Relaxed crystal structures

RbCuNpS3 (Cmcm), relaxed in r2SCAN:
{"group": "Cmcm", "cell": {"a": 3.998, "b": 14.558, "c": 10.321}, "sites": [["Rb", "4c", 0, 0.2587, 0.25], ["Cu", "4c", 0, 0.5343, 0.25], ["Np", "4a", 0, 0, 0], ["S", "4c", 0, 0.9444, 0.25], ["S", "8f", 0, 0.3819, 0.5621]]}

RbCuCdS2 (I-4m2), relaxed in r2SCAN:
{"group": "I-4m2", "cell": {"a": 4.092, "c": 13.957}, "sites": [["Rb", "2a", 0, 0, 0], ["Cu", "2c", 0, 0.5, 0.25], ["Cd", "2d", 0, 0.5, 0.75], ["S", "4e", 0, 0, 0.357]]}

RbCuMgS2 (I-4m2), relaxed in r2SCAN:
{"group": "I-4m2", "cell": {"a": 4.019, "c": 13.762}, "sites": [["Rb", "2a", 0, 0, 0], ["Cu", "2c", 0, 0.5, 0.25], ["Mg", "2d", 0, 0.5, 0.75], ["S", "4e", 0, 0, 0.3496]]}

Rb2LiCuS2 (P-4m2), relaxed in r2SCAN:
{"group": "P-4m2", "cell": {"a": 4.28, "c": 7.408}, "sites": [["Rb", "2g", 0, 0.5, 0.6598], ["Cu", "1a", 0, 0, 0], ["Li", "1b", 0.5, 0.5, 0], ["S", "2g", 0, 0.5, 0.1691]]}

RbCuZnS2 (I-4m2), relaxed in r2SCAN:
{"group": "I-4m2", "cell": {"a": 3.907, "c": 13.756}, "sites": [["Rb", "2a", 0, 0, 0], ["Cu", "2c", 0, 0.5, 0.25], ["Zn", "2d", 0, 0.5, 0.75], ["S", "4e", 0, 0, 0.3505]]}

Rb4Cu2Cd5S8 (P-42m), relaxed in r2SCAN:
{"group": "P-42m", "cell": {"a": 5.898, "c": 13.931}, "sites": [["Rb", "4n", 0.2492, 0.2492, 0.7469], ["Cu", "2f", 0.5, 0, 0.5], ["Cd", "1b", 0.5, 0.5, 0.5], ["Cd", "1c", 0, 0, 0.5], ["Cd", "1d", 0.5, 0.5, 0], ["Cd", "2e", 0.5, 0, 0], ["S", "4n", 0.2539, 0.2539, 0.1102], ["S", "4n", 0.25, 0.25, 0.3957]]}

RbCuCdS2 (P3m1), no spin, relaxed in r2SCAN:
{"group": "P3m1", "cell": {"a": 4.032, "c": 8.387}, "sites": [["Rb", "1a", 0, 0, 0], ["Cd", "1b", "1/3", "2/3", 0.5942], ["Cu", "1c", "2/3", "1/3", 0.3115], ["S", "1b", "1/3", "2/3", 0.2905], ["S", "1c", "2/3", "1/3", 0.7212]]}

RbAgCuS2 (I-4m2), relaxed in r2SCAN:
{"group": "I-4m2", "cell": {"a": 4.048, "c": 13.637}, "sites": [["Rb", "2a", 0, 0, 0], ["Cu", "2c", 0, 0.5, 0.25], ["Ag", "2d", 0, 0.5, 0.75], ["S", "4e", 0, 0, 0.3547]]}

Rb4Cu2Mg5S8 (P-42m), relaxed in r2SCAN:
{"group": "P-42m", "cell": {"a": 5.789, "c": 13.712}, "sites": [["Rb", "4n", 0.2472, 0.2472, 0.7477], ["Cu", "2f", 0.5, 0, 0.5], ["Mg", "1b", 0.5, 0.5, 0.5], ["Mg", "1c", 0, 0, 0.5], ["Mg", "1d", 0.5, 0.5, 0], ["Mg", "2e", 0.5, 0, 0], ["S", "4n", 0.2596, 0.2596, 0.1002], ["S", "4n", 0.25, 0.25, 0.4025]]}

RbCuCd3S4 (I-4m2), relaxed in r2SCAN:
{"group": "I-4m2", "cell": {"a": 4.147, "c": 26.301}, "sites": [["Rb", "2b", 0, 0, 0.5], ["Cu", "2d", 0, 0.5, 0.75], ["Cd", "2c", 0, 0.5, 0.25], ["Cd", "4f", 0, 0.5, 0.8751], ["S", "4e", 0, 0, 0.3045], ["S", "4e", 0, 0, 0.9234]]}
